Relaxed crystal structures

AgGa3P2Te2 (P-4m2), relaxed in r2SCAN+rVV10:
{"group": "P-4m2", "cell": {"a": 4.019, "c": 12.239}, "sites": [["Ag", "1a", 0, 0, 0], ["Ga", "1d", 0, 0, 0.5], ["Ga", "2f", 0.5, 0.5, 0.2868], ["P", "2g", 0, 0.5, 0.3932], ["Te", "2g", 0, 0.5, 0.8471]]}

AgGa3As2Te2 (P-4m2), relaxed in r2SCAN+rVV10:
{"group": "P-4m2", "cell": {"a": 4.114, "c": 12.355}, "sites": [["Ag", "1a", 0, 0, 0], ["Ga", "1d", 0, 0, 0.5], ["Ga", "2f", 0.5, 0.5, 0.2777], ["As", "2g", 0, 0.5, 0.3886], ["Te", "2g", 0, 0.5, 0.8528]]}

AuIn3P2Te2 (P-4m2), relaxed in r2SCAN+rVV10:
{"group": "P-4m2", "cell": {"a": 4.311, "c": 12.474}, "sites": [["Au", "1a", 0, 0, 0], ["In", "1d", 0, 0, 0.5], ["In", "2f", 0.5, 0.5, 0.2732], ["P", "2g", 0, 0.5, 0.3863], ["Te", "2g", 0, 0.5, 0.8695]]}

AgAl3P2Te2 (P-4m2), relaxed in r2SCAN+rVV10:
{"group": "P-4m2", "cell": {"a": 4.039, "c": 12.234}, "sites": [["Ag", "1a", 0, 0, 0], ["Al", "1d", 0, 0, 0.5], ["Al", "2f", 0.5, 0.5, 0.2863], ["P", "2g", 0, 0.5, 0.3932], ["Te", "2g", 0, 0.5, 0.8469]]}
